Relaxed structures from a DFT study of interstitial Ni at the Si core of the basal 90° Shockley partial in SiC (P63mc)

They can include metastable forms and reference structures, such as a clean host or a free molecule. Learned potentials proposed many of the starting structures, and made any amorphous part.

The defect in the dipole's cell (C448NiSi448, charge -1, net moment 1 μB), relaxed in r2SCAN:
897
Lattice="19.5527 -20.1928 -1.5565 17.7566 20.1928 1.5522 0 0 12.3107" pbc="T T T"
Si 8.972 -2.39 -0.185
C 8.887 -5.51 -0.064
C 17.601 -17.961 -0.025
Si 19.384 -17.342 -0.017
C 19.464 -15.448 -0.017
Si 15.952 -14.787 -0.02
Si 21.249 -14.825 -0.016
C 15.977 -12.898 -0.017
C 21.285 -12.923 -0.016
Si 14.208 -12.277 -0.017
Si 19.512 -12.291 -0.015
Si 24.853 -12.308 -0.021
C 14.202 -10.403 -0.016
C 19.515 -10.399 -0.013
C 24.862 -10.398 -0.014
Si 12.425 -9.796 -0.018
Si 17.736 -9.77 -0.013
Si 23.077 -9.761 -0.011
Si 28.432 -9.751 -0.015
C 12.405 -7.921 -0.021
C 17.708 -7.878 -0.01
C 23.06 -7.853 -0.006
C 28.439 -7.821 -0.007
Si 8.88 -7.36 -0.037
Si 14.162 -7.288 -0.013
Si 19.476 -7.248 -0.007
Si 24.842 -7.206 -0.004
Si 30.235 -7.188 -0.015
C 14.118 -5.41 -0.008
C 19.414 -5.358 -0.003
C 24.797 -5.303 0.003
C 30.26 -5.269 -0.02
Si 10.639 -4.892 -0.02
Si 5.412 -4.817 -0.024
Si 15.86 -4.753 -0.003
Si 21.176 -4.714 -0.002
Si 32.091 -4.675 -0.017
Si 26.586 -4.643 0.018
C 10.649 -3.06 -0.008
C 5.499 -2.931 -0.022
C 15.757 -2.861 0.007
C 21.045 -2.82 -0.005
C 32.199 -2.778 -0.03
C 26.432 -2.744 0.002
Si 13.976 -2.257 0.007
Si 3.801 -2.241 0.006
Si 19.236 -2.203 0.002
Si 24.565 -2.134 -0.001
Si 30.404 -2.062 -0.018
C 13.773 -0.369 0.031
C 19.032 -0.318 0.007
C 24.297 -0.26 0.017
C 36.041 -0.302 -0.022
C 4.066 -0.347 0.066
Si 5.938 0.242 0.119
Si 11.983 0.228 0.072
Si 27.752 0.521 0.21
Si 9.403 0.203 1.201
C 8.074 -3.033 1.362
Si 29.923 0.493 1.412
C 8.967 2.095 1.412
C 20.246 -17.98 1.526
C 22.126 -15.466 1.525
C 16.816 -15.43 1.518
Si 23.924 -14.851 1.519
Si 18.59 -14.81 1.522
C 13.325 -12.885 1.52
C 18.625 -12.914 1.523
C 23.955 -12.939 1.52
Si 16.856 -12.285 1.523
Si 22.177 -12.299 1.523
C 11.546 -10.416 1.522
C 16.856 -10.401 1.525
C 22.184 -10.401 1.526
C 27.538 -10.404 1.522
Si 9.769 -9.816 1.519
Si 15.079 -9.781 1.524
Si 20.401 -9.768 1.528
Si 25.758 -9.751 1.526
C 9.76 -7.95 1.508
C 15.054 -7.897 1.525
C 20.375 -7.869 1.532
C 25.753 -7.831 1.533
Si 11.523 -7.331 1.524
Si 16.813 -7.262 1.529
Si 22.149 -7.236 1.534
Si 27.544 -7.17 1.536
C 6.258 -5.462 1.513
C 11.502 -5.469 1.528
C 16.756 -5.376 1.535
C 22.088 -5.342 1.539
C 27.534 -5.241 1.548
Si 8.029 -4.882 1.456
Si 13.233 -4.791 1.531
Si 18.508 -4.731 1.538
Si 23.858 -4.691 1.543
Si 29.385 -4.597 1.536
C 2.905 -2.875 1.536
C 13.158 -2.9 1.545
C 18.388 -2.838 1.543
C 23.702 -2.793 1.54
Si 6.377 -2.361 1.524
Si 11.39 -2.313 1.527
Si 16.591 -2.22 1.547
Si 21.883 -2.182 1.54
Si 33.19 -2.168 1.497
Si 27.059 -1.953 1.54
C 1.363 -0.318 1.542
C 21.659 -0.299 1.543
C 33.42 -0.276 1.487
Si 19.87 0.324 1.546
Si 35.196 0.338 1.514
C 3.363 2.194 1.546
C 19.713 2.217 1.549
C 30.135 2.37 1.518
Si 5.188 2.797 1.541
Si 10.749 2.758 1.516
Si 21.461 2.859 1.549
Si 31.891 2.919 1.519
C 5.253 4.698 1.533
C 10.686 4.661 1.531
C 16.063 4.711 1.545
C 21.391 4.743 1.548
C 31.943 4.803 1.529
Si 7.058 5.311 1.507
Si 12.467 5.318 1.54
Si 17.834 5.353 1.546
Si 23.147 5.39 1.548
Si 28.426 5.451 1.537
C 7.078 7.232 1.526
C 12.442 7.228 1.541
C 17.796 7.247 1.544
C 23.117 7.272 1.544
C 28.423 7.318 1.536
Si 10.653 7.859 1.537
Si 16.012 7.869 1.543
Si 21.342 7.879 1.544
Si 26.649 7.906 1.542
C 10.656 9.775 1.54
C 16.008 9.762 1.542
C 21.329 9.758 1.541
C 26.641 9.769 1.534
Si 14.231 10.403 1.541
Si 19.559 10.391 1.542
Si 24.866 10.375 1.537
C 24.864 12.244 1.532
C 14.258 12.307 1.541
C 19.575 12.281 1.541
Si 16.046 12.928 1.541
Si 21.349 12.893 1.539
C 16.111 14.819 1.539
C 21.395 14.775 1.539
Si 17.904 15.447 1.542
C 18.035 17.342 1.543
Si 16.291 17.994 1.534
C 29.584 -2.697 1.553
C 11.15 -0.423 1.593
C 16.375 -0.334 1.565
Si 3.163 0.301 1.562
Si 14.558 0.283 1.587
Si 25.076 0.418 1.581
C 14.374 2.177 1.553
C 24.95 2.295 1.565
Si 16.145 2.821 1.55
Si 26.685 2.955 1.581
C 26.665 4.825 1.558
C 26.816 -0.149 1.687
C 6.75 -0.525 1.755
C 8.279 -0.53 2.471
Si 8.808 -2.361 2.905
C 30.841 -0.218 2.947
Si 8.879 -7.348 3.043
C 8.876 -5.486 3.018
Si 10.613 -4.836 3.049
C 32.331 -2.803 3.044
Si 30.612 -2.088 3.031
Si 32.581 0.374 3.016
Si 7.943 2.72 2.971
C 7.956 4.643 3.025
C 17.588 -17.964 3.054
Si 19.376 -17.344 3.061
C 19.459 -15.45 3.061
Si 15.946 -14.794 3.057
Si 21.245 -14.825 3.062
C 15.974 -12.905 3.06
C 21.283 -12.923 3.063
Si 14.205 -12.284 3.061
Si 19.51 -12.293 3.063
Si 24.855 -12.31 3.057
C 14.203 -10.409 3.063
C 19.514 -10.401 3.066
C 24.863 -10.399 3.064
Si 12.427 -9.802 3.06
Si 17.735 -9.772 3.066
Si 23.076 -9.764 3.067
Si 28.432 -9.75 3.063
C 12.411 -7.932 3.057
C 17.707 -7.88 3.069
C 23.056 -7.859 3.072
C 28.442 -7.821 3.072
Si 14.164 -7.289 3.062
Si 19.474 -7.249 3.071
Si 24.836 -7.214 3.073
Si 30.244 -7.201 3.061
C 14.122 -5.411 3.065
C 19.412 -5.359 3.077
C 24.783 -5.319 3.082
C 30.285 -5.305 3.056
Si 5.412 -4.823 3.062
Si 15.86 -4.75 3.074
Si 21.173 -4.716 3.08
Si 32.116 -4.689 3.058
Si 26.566 -4.647 3.095
C 5.504 -2.945 3.07
C 10.572 -2.941 3.057
C 15.755 -2.856 3.084
C 21.04 -2.822 3.087
C 26.31 -2.751 3.121
Si 3.795 -2.251 3.076
Si 13.968 -2.25 3.089
Si 19.232 -2.202 3.085
Si 24.507 -2.125 3.095
C 3.983 -0.352 3.105
C 13.688 -0.367 3.144
C 19.021 -0.317 3.084
C 24.24 -0.256 3.099
C 36.032 -0.302 3.067
Si 5.772 0.239 3.142
Si 0.523 0.32 3.087
Si 17.228 0.309 3.093
Si 22.467 0.352 3.092
C 6.074 2.131 3.064
C 11.658 2.12 3.087
C 17.059 2.203 3.087
C 22.336 2.243 3.091
C 32.73 2.266 3.055
C 27.536 2.373 3.124
Si 2.496 2.83 3.087
Si 13.447 2.783 3.092
Si 18.815 2.841 3.086
Si 24.073 2.905 3.095
Si 34.498 2.872 3.064
Si 29.28 2.986 3.061
C 13.374 4.681 3.082
C 18.735 4.727 3.085
C 24.028 4.781 3.09
C 29.302 4.848 3.071
Si 9.758 5.282 3.065
Si 15.154 5.335 3.085
Si 20.497 5.368 3.085
Si 25.785 5.425 3.093
Si 31.071 5.43 3.068
C 9.758 7.211 3.074
C 15.121 7.238 3.083
C 20.46 7.257 3.082
C 25.767 7.297 3.083
Si 7.978 7.868 3.069
Si 13.332 7.862 3.081
Si 18.682 7.874 3.082
Si 23.994 7.892 3.081
Si 29.308 7.91 3.075
C 13.333 9.766 3.081
C 18.672 9.761 3.081
C 23.982 9.761 3.077
Si 11.555 10.423 3.077
Si 16.899 10.397 3.081
Si 22.211 10.382 3.079
C 11.575 12.339 3.075
C 16.923 12.294 3.081
C 22.217 12.263 3.078
Si 18.703 12.915 3.08
Si 23.99 12.861 3.071
Si 13.373 12.954 3.076
C 13.431 14.849 3.071
C 18.763 14.804 3.081
Si 20.546 15.424 3.08
Si 15.241 15.468 3.075
C 15.388 17.362 3.065
Si 18.929 17.977 3.086
Ni 28.318 -2.514 3.161
Si 11.813 0.219 3.189
Si 27.751 0.497 3.277
Si 8.341 0.212 4.292
Si 29.922 0.473 4.407
C 8.06 -3.012 4.495
C 8.797 2.081 4.502
C 20.242 -17.979 4.599
C 22.125 -15.465 4.599
C 16.807 -15.439 4.596
Si 18.585 -14.815 4.6
Si 23.922 -14.849 4.594
C 13.32 -12.898 4.599
C 18.622 -12.917 4.602
C 23.954 -12.938 4.596
Si 16.853 -12.289 4.601
Si 22.177 -12.299 4.601
C 11.547 -10.417 4.598
C 16.854 -10.403 4.603
C 22.185 -10.399 4.606
C 27.538 -10.406 4.598
Si 9.77 -9.817 4.594
Si 15.078 -9.781 4.601
Si 20.401 -9.767 4.605
Si 25.759 -9.751 4.604
C 9.761 -7.952 4.581
C 15.053 -7.896 4.603
C 20.377 -7.868 4.61
C 25.756 -7.828 4.61
Si 11.522 -7.329 4.587
Si 16.812 -7.261 4.607
Si 22.151 -7.233 4.611
Si 27.546 -7.166 4.615
C 6.259 -5.469 4.594
C 11.501 -5.463 4.581
C 16.755 -5.376 4.613
C 22.091 -5.338 4.62
C 27.542 -5.23 4.629
Si 8.02 -4.873 4.554
Si 13.239 -4.802 4.604
Si 18.507 -4.731 4.617
Si 23.863 -4.685 4.625
Si 29.407 -4.614 4.59
C 2.906 -2.869 4.617
C 13.173 -2.921 4.616
C 18.386 -2.837 4.625
C 29.682 -2.741 4.551
Si 11.409 -2.367 4.627
Si 6.381 -2.302 4.606
Si 16.592 -2.219 4.625
Si 21.879 -2.178 4.636
Si 33.183 -2.173 4.603
C 1.378 -0.319 4.635
C 16.388 -0.332 4.632
C 21.624 -0.298 4.624
C 33.383 -0.277 4.583
Si 14.583 0.286 4.645
Si 19.848 0.325 4.627
Si 35.175 0.336 4.603
Si 25.015 0.419 4.643
C 3.378 2.188 4.63
C 14.39 2.18 4.627
C 19.703 2.219 4.627
C 24.929 2.3 4.642
C 30.117 2.344 4.586
Si 10.68 2.686 4.599
Si 5.208 2.782 4.624
Si 16.153 2.824 4.627
Si 21.449 2.864 4.627
Si 31.877 2.909 4.593
C 10.654 4.621 4.61
C 5.26 4.688 4.613
C 16.068 4.713 4.623
C 21.387 4.747 4.625
C 26.659 4.821 4.638
C 31.935 4.792 4.606
Si 7.066 5.297 4.587
Si 12.45 5.298 4.617
Si 17.837 5.354 4.624
Si 23.14 5.402 4.622
Si 28.425 5.435 4.617
C 7.081 7.224 4.603
C 12.434 7.217 4.618
C 17.798 7.249 4.622
C 23.113 7.279 4.619
C 28.423 7.308 4.616
Si 10.652 7.86 4.614
Si 16.013 7.87 4.621
Si 21.339 7.882 4.621
Si 26.649 7.902 4.619
C 10.657 9.777 4.616
C 16.008 9.763 4.619
C 21.327 9.76 4.619
C 26.641 9.765 4.611
Si 14.231 10.406 4.618
Si 19.558 10.392 4.62
Si 24.867 10.375 4.614
C 24.865 12.247 4.609
C 14.256 12.311 4.618
C 19.573 12.281 4.619
Si 16.044 12.931 4.619
Si 21.348 12.892 4.617
C 16.108 14.824 4.619
C 21.394 14.774 4.618
Si 17.903 15.449 4.621
C 18.031 17.346 4.626
Si 16.284 17.995 4.619
C 23.71 -2.786 4.651
Si 27.015 -1.938 4.719
C 6.598 -0.405 4.684
Si 3.191 0.296 4.662
Si 26.668 2.952 4.651
C 11.02 -0.536 4.837
C 26.777 -0.136 4.796
C 9.48 -0.557 5.513
Si 8.972 -2.39 5.97
C 30.664 -0.226 6.046
C 17.588 -17.966 6.128
Si 19.377 -17.345 6.137
C 19.46 -15.451 6.138
Si 15.939 -14.802 6.135
Si 21.246 -14.826 6.139
C 15.969 -12.909 6.138
C 21.283 -12.924 6.14
Si 14.203 -12.283 6.136
Si 19.51 -12.293 6.14
Si 24.853 -12.308 6.134
C 14.2 -10.407 6.138
C 19.515 -10.401 6.143
C 24.863 -10.397 6.141
Si 12.425 -9.797 6.136
Si 17.736 -9.771 6.142
Si 23.079 -9.758 6.144
Si 28.433 -9.755 6.139
C 12.405 -7.922 6.134
C 17.708 -7.879 6.146
C 23.066 -7.848 6.149
C 28.443 -7.829 6.147
Si 8.88 -7.361 6.117
Si 14.162 -7.288 6.142
Si 19.475 -7.247 6.149
Si 24.85 -7.198 6.15
Si 30.243 -7.207 6.14
C 8.887 -5.51 6.09
C 14.118 -5.41 6.148
C 30.28 -5.307 6.14
Si 10.639 -4.892 6.135
Si 5.412 -4.817 6.131
Si 32.1 -4.687 6.141
C 10.649 -3.06 6.146
C 5.499 -2.931 6.134
C 32.222 -2.786 6.145
Si 30.434 -2.117 6.105
C 36.03 -0.304 6.139
Si 32.505 0.363 6.099
C 11.684 2.121 6.143
C 32.701 2.251 6.134
Si 7.954 2.724 6.089
Si 29.264 2.925 6.147
Si 34.483 2.862 6.143
C 7.96 4.647 6.124
Si 9.759 5.286 6.144
Si 31.061 5.412 6.147
Si 7.978 7.868 6.145
Si 23.99 12.858 6.15
C 19.413 -5.358 6.156
C 24.812 -5.287 6.16
Si 15.86 -4.752 6.153
Si 21.174 -4.713 6.16
Si 26.608 -4.614 6.18
C 15.757 -2.86 6.163
C 21.037 -2.819 6.175
Si 13.976 -2.256 6.162
Si 3.801 -2.241 6.162
Si 19.23 -2.201 6.169
Si 24.553 -2.113 6.21
C 13.775 -0.368 6.188
C 4.067 -0.348 6.221
C 19.02 -0.315 6.177
C 24.181 -0.257 6.158
Si 11.984 0.228 6.228
Si 0.513 0.321 6.159
Si 17.218 0.309 6.18
Si 22.444 0.351 6.164
C 6.105 2.14 6.18
C 17.056 2.202 6.171
C 22.328 2.246 6.165
C 27.501 2.358 6.217
Si 2.492 2.832 6.161
Si 13.46 2.795 6.156
Si 18.814 2.839 6.17
Si 24.052 2.937 6.166
C 13.379 4.688 6.158
C 18.736 4.727 6.165
C 24.021 4.802 6.162
C 29.292 4.806 6.153
Si 15.157 5.338 6.16
Si 20.498 5.368 6.166
Si 25.782 5.432 6.171
C 9.759 7.213 6.151
C 15.122 7.239 6.159
C 20.461 7.257 6.162
C 25.767 7.301 6.16
Si 13.333 7.862 6.156
Si 18.682 7.875 6.161
Si 23.993 7.892 6.16
Si 29.308 7.91 6.151
C 13.334 9.765 6.156
C 18.672 9.761 6.159
C 23.982 9.761 6.154
Si 11.556 10.419 6.156
Si 16.899 10.398 6.159
Si 22.211 10.383 6.157
C 11.578 12.332 6.157
C 16.922 12.295 6.159
C 22.217 12.263 6.155
Si 18.703 12.915 6.158
Si 13.373 12.952 6.159
C 13.432 14.848 6.161
C 18.762 14.805 6.16
Si 20.546 15.426 6.16
Si 15.24 15.468 6.161
C 15.383 17.363 6.168
Si 18.93 17.978 6.17
C 26.48 -2.679 6.293
Si 5.939 0.242 6.274
Si 27.143 0.554 6.518
Si 9.403 0.203 7.356
C 8.075 -3.033 7.517
Si 8.029 -4.882 7.611
C 33.378 -0.28 7.639
Si 29.943 0.384 7.645
Si 25.064 0.532 7.598
C 8.967 2.095 7.567
C 20.245 -17.981 7.678
C 22.126 -15.467 7.679
C 16.812 -15.434 7.672
Si 23.923 -14.851 7.674
Si 18.588 -14.812 7.675
C 13.326 -12.885 7.676
C 18.623 -12.915 7.678
C 23.955 -12.939 7.675
Si 16.855 -12.286 7.676
Si 22.178 -12.297 7.678
C 11.546 -10.414 7.675
C 16.855 -10.402 7.678
C 22.187 -10.396 7.682
C 27.538 -10.405 7.677
Si 9.769 -9.815 7.675
Si 15.079 -9.781 7.677
Si 20.403 -9.766 7.682
Si 25.758 -9.751 7.681
C 9.76 -7.949 7.664
C 15.053 -7.898 7.679
C 20.38 -7.866 7.687
C 25.757 -7.829 7.687
Si 11.523 -7.331 7.678
Si 16.812 -7.262 7.684
Si 22.156 -7.229 7.689
Si 27.547 -7.18 7.687
C 6.258 -5.462 7.668
C 11.502 -5.469 7.683
C 16.755 -5.376 7.691
C 22.099 -5.335 7.696
C 27.55 -5.259 7.697
Si 13.232 -4.791 7.686
Si 18.506 -4.731 7.695
Si 23.872 -4.678 7.701
Si 29.39 -4.651 7.677
C 2.905 -2.875 7.693
C 13.158 -2.9 7.7
C 18.382 -2.838 7.705
C 23.725 -2.786 7.728
C 29.459 -2.758 7.668
Si 6.378 -2.361 7.678
Si 11.389 -2.313 7.682
Si 16.588 -2.219 7.706
Si 21.896 -2.178 7.715
Si 33.146 -2.173 7.678
C 11.15 -0.423 7.748
C 1.364 -0.319 7.696
C 16.373 -0.333 7.727
C 21.661 -0.295 7.722
Si 3.164 0.301 7.716
Si 14.557 0.284 7.746
Si 19.87 0.326 7.718
Si 35.175 0.334 7.667
C 3.364 2.193 7.7
C 14.374 2.177 7.71
C 19.713 2.218 7.71
C 30.087 2.281 7.688
C 24.902 2.387 7.715
Si 5.188 2.797 7.695
Si 10.749 2.758 7.671
Si 16.146 2.821 7.708
Si 21.461 2.861 7.711
Si 31.861 2.885 7.68
C 5.253 4.698 7.688
C 10.687 4.661 7.686
C 16.063 4.711 7.702
C 21.391 4.745 7.707
C 26.662 4.846 7.721
C 31.923 4.775 7.686
Si 7.059 5.311 7.662
Si 12.467 5.318 7.696
Si 17.835 5.353 7.703
Si 23.145 5.399 7.711
Si 28.428 5.447 7.69
C 7.078 7.232 7.681
C 12.443 7.228 7.696
C 17.796 7.248 7.7
C 23.116 7.277 7.702
C 28.425 7.315 7.689
Si 10.654 7.859 7.692
Si 16.012 7.869 7.699
Si 21.341 7.881 7.701
Si 26.649 7.906 7.696
C 10.658 9.775 7.696
C 16.007 9.763 7.698
C 21.328 9.759 7.697
C 26.641 9.769 7.689
Si 14.23 10.404 7.697
Si 19.558 10.392 7.697
Si 24.865 10.374 7.692
C 24.864 12.243 7.687
C 14.255 12.308 7.699
C 19.574 12.282 7.697
Si 16.044 12.929 7.699
Si 21.349 12.893 7.694
C 16.107 14.821 7.701
C 21.395 14.775 7.695
Si 17.902 15.448 7.701
C 18.03 17.343 7.708
Si 16.283 17.994 7.705
Si 27.661 -2.083 7.755
C 28.163 -0.239 7.847
Si 26.659 2.991 7.75
C 6.751 -0.525 7.91
C 8.28 -0.53 8.626
Si 8.808 -2.361 9.06
Si 7.943 2.72 9.126
C 17.595 -17.963 9.205
Si 19.379 -17.342 9.214
C 19.461 -15.448 9.214
Si 15.956 -14.783 9.213
Si 21.246 -14.824 9.216
C 15.979 -12.897 9.216
C 21.284 -12.922 9.216
Si 14.209 -12.278 9.215
Si 19.511 -12.291 9.217
Si 24.855 -12.31 9.212
C 14.203 -10.405 9.216
C 19.515 -10.399 9.22
C 24.864 -10.398 9.219
Si 12.427 -9.801 9.215
Si 17.736 -9.771 9.219
Si 23.08 -9.758 9.221
Si 28.432 -9.754 9.218
C 12.411 -7.931 9.212
C 17.708 -7.878 9.223
C 23.068 -7.847 9.226
C 28.44 -7.826 9.227
Si 8.879 -7.347 9.198
Si 14.164 -7.289 9.217
Si 19.476 -7.247 9.226
Si 24.852 -7.198 9.227
Si 30.236 -7.197 9.229
C 8.876 -5.485 9.174
C 14.121 -5.411 9.22
C 19.414 -5.358 9.232
C 24.818 -5.288 9.232
C 30.263 -5.282 9.237
Si 5.413 -4.823 9.217
Si 10.613 -4.836 9.204
Si 15.859 -4.751 9.23
Si 21.176 -4.713 9.235
Si 32.094 -4.691 9.225
Si 26.616 -4.615 9.229
C 5.506 -2.945 9.225
C 10.572 -2.941 9.212
C 15.751 -2.858 9.24
C 21.039 -2.822 9.243
C 32.195 -2.798 9.225
C 26.562 -2.686 9.229
Si 3.797 -2.251 9.231
Si 13.966 -2.25 9.245
Si 19.233 -2.204 9.243
Si 24.662 -2.116 9.219
Si 30.416 -2.104 9.217
C 36.031 -0.303 9.212
C 24.401 -0.236 9.205
C 30.824 -0.244 9.154
Si 0.523 0.319 9.237
Si 22.551 0.354 9.234
Si 32.575 0.358 9.193
C 6.074 2.131 9.219
C 11.657 2.12 9.242
C 17.062 2.203 9.246
C 32.721 2.255 9.213
Si 2.496 2.829 9.241
Si 13.447 2.783 9.248
Si 18.819 2.84 9.246
Si 34.493 2.867 9.218
Si 29.286 2.988 9.23
C 7.956 4.644 9.18
C 13.373 4.681 9.238
C 18.737 4.727 9.243
C 29.303 4.847 9.224
Si 9.758 5.282 9.22
Si 15.154 5.335 9.241
Si 20.499 5.368 9.245
Si 31.073 5.43 9.226
C 9.758 7.211 9.23
C 15.12 7.238 9.238
C 20.461 7.257 9.24
C 25.767 7.307 9.24
Si 7.978 7.867 9.224
Si 13.332 7.862 9.237
Si 18.682 7.874 9.239
Si 23.993 7.895 9.241
Si 29.309 7.914 9.228
C 13.333 9.766 9.237
C 18.672 9.761 9.236
C 23.981 9.762 9.234
Si 11.554 10.422 9.237
Si 16.899 10.397 9.236
Si 22.211 10.384 9.235
C 11.573 12.339 9.243
C 16.923 12.294 9.237
C 22.217 12.264 9.233
Si 18.703 12.914 9.236
Si 23.99 12.861 9.226
Si 13.371 12.953 9.238
C 13.425 14.849 9.24
C 18.763 14.803 9.238
Si 20.546 15.423 9.236
Si 15.234 15.468 9.24
C 15.358 17.365 9.243
Si 18.93 17.977 9.245
C 3.984 -0.352 9.259
C 13.686 -0.368 9.301
C 19.03 -0.318 9.251
Si 5.772 0.239 9.297
Si 11.812 0.219 9.344
Si 17.233 0.309 9.255
C 22.351 2.242 9.251
C 27.533 2.373 9.286
Si 24.073 2.922 9.27
C 24.029 4.795 9.26
Si 25.783 5.44 9.256
Si 27.891 0.555 9.552
Si 8.341 0.212 10.447
Si 23.923 -14.849 10.749
C 9.761 -7.951 10.737
Si 11.522 -7.329 10.743
C 6.259 -5.468 10.75
C 11.5 -5.463 10.737
Si 8.02 -4.873 10.71
C 8.06 -3.011 10.65
C 33.41 -0.28 10.73
Si 29.991 0.539 10.653
C 8.796 2.081 10.657
Si 7.066 5.297 10.742
C 20.246 -17.978 10.753
C 22.126 -15.464 10.754
C 16.818 -15.43 10.752
Si 18.592 -14.81 10.755
C 13.327 -12.88 10.754
C 18.626 -12.913 10.756
C 23.955 -12.938 10.751
Si 16.858 -12.282 10.756
Si 22.178 -12.297 10.755
C 11.546 -10.414 10.754
C 16.856 -10.399 10.758
C 22.186 -10.397 10.758
C 27.537 -10.405 10.755
Si 9.77 -9.816 10.75
Si 15.079 -9.779 10.756
Si 20.403 -9.765 10.76
Si 25.757 -9.751 10.759
C 15.052 -7.895 10.758
C 20.38 -7.865 10.764
C 25.754 -7.829 10.766
Si 16.812 -7.261 10.762
Si 22.156 -7.229 10.766
Si 27.542 -7.173 10.767
C 16.755 -5.377 10.767
C 22.102 -5.333 10.77
C 27.528 -5.244 10.778
Si 13.238 -4.803 10.76
Si 18.506 -4.732 10.771
Si 23.878 -4.677 10.768
Si 29.341 -4.588 10.768
C 2.909 -2.87 10.77
C 13.172 -2.922 10.772
C 18.383 -2.84 10.778
C 23.753 -2.775 10.753
C 29.34 -2.616 10.768
Si 11.408 -2.367 10.783
Si 6.381 -2.302 10.761
Si 16.59 -2.221 10.779
Si 21.913 -2.18 10.767
Si 33.151 -2.169 10.752
Si 27.376 -2.059 10.817
C 6.598 -0.405 10.839
C 1.38 -0.318 10.786
C 16.387 -0.334 10.787
C 21.699 -0.298 10.771
Si 3.192 0.296 10.815
Si 14.582 0.285 10.8
Si 19.888 0.324 10.779
Si 35.19 0.336 10.751
Si 25.167 0.387 10.804
C 3.378 2.188 10.784
C 14.39 2.179 10.782
C 19.717 2.216 10.784
C 24.972 2.279 10.795
C 30.156 2.401 10.758
Si 10.68 2.686 10.755
Si 5.208 2.782 10.779
Si 16.153 2.824 10.782
Si 21.465 2.857 10.788
Si 31.906 2.934 10.758
Si 26.685 2.968 10.821
C 10.653 4.621 10.766
C 5.26 4.688 10.768
C 16.067 4.713 10.779
C 21.392 4.743 10.784
C 26.666 4.833 10.791
C 31.95 4.812 10.763
Si 12.45 5.298 10.773
Si 17.836 5.354 10.78
Si 23.145 5.399 10.791
Si 28.429 5.452 10.77
C 7.081 7.225 10.759
C 12.434 7.217 10.773
C 17.797 7.249 10.777
C 23.115 7.277 10.781
C 28.424 7.319 10.767
Si 10.652 7.859 10.77
Si 16.013 7.87 10.776
Si 21.34 7.881 10.779
Si 26.649 7.908 10.775
C 10.656 9.775 10.774
C 16.008 9.763 10.775
C 21.328 9.759 10.774
C 26.64 9.769 10.767
Si 14.23 10.406 10.775
Si 19.558 10.391 10.775
Si 24.867 10.377 10.77
C 24.865 12.249 10.765
C 14.256 12.31 10.776
C 19.575 12.28 10.774
Si 16.045 12.929 10.776
Si 21.349 12.892 10.772
C 16.108 14.821 10.776
C 21.395 14.773 10.773
Si 17.902 15.448 10.777
C 18.027 17.346 10.782
Si 16.277 17.994 10.777
C 26.929 -0.229 10.919
C 11.018 -0.537 10.993
C 9.479 -0.557 11.669
C 30.79 -0.203 12.204
Si 7.954 2.724 12.244
Si 0.519 0.322 12.312
Si 17.224 0.308 12.328
Si 22.514 0.347 12.32
Si 32.567 0.369 12.261
C 6.104 2.14 12.335
C 11.684 2.121 12.298
C 17.058 2.201 12.323
C 22.353 2.238 12.325
C 32.733 2.264 12.291
Si 2.494 2.833 12.316
Si 13.459 2.795 12.311
Si 18.817 2.838 12.322
Si 24.092 2.893 12.33
Si 34.502 2.87 12.299
Si 29.296 2.997 12.306
C 7.959 4.646 12.28
C 13.378 4.688 12.313
C 18.735 4.725 12.319
C 24.035 4.774 12.323
C 29.306 4.857 12.305
Si 9.759 5.286 12.3
Si 15.156 5.339 12.315
Si 20.498 5.366 12.32
Si 25.788 5.428 12.329
Si 31.077 5.437 12.304
C 9.758 7.213 12.307
C 15.121 7.24 12.314
C 20.46 7.255 12.317
C 25.768 7.3 12.316
Si 7.978 7.868 12.301
Si 13.332 7.862 12.311
Si 18.682 7.874 12.316
Si 23.995 7.893 12.316
Si 29.309 7.914 12.308
C 13.333 9.766 12.312
C 18.673 9.76 12.314
C 23.982 9.762 12.31
Si 11.554 10.422 12.314
Si 16.9 10.397 12.314
Si 22.211 10.383 12.312
C 11.574 12.339 12.318
C 16.924 12.293 12.313
C 22.218 12.263 12.31
Si 18.704 12.914 12.313
Si 23.991 12.859 12.305
Si 13.372 12.953 12.316
C 13.426 14.849 12.317
C 18.765 14.803 12.314
Si 20.548 15.426 12.314
Si 15.236 15.467 12.315
C 15.361 17.362 12.313
Si 18.934 17.978 12.321
C 27.549 2.386 12.355
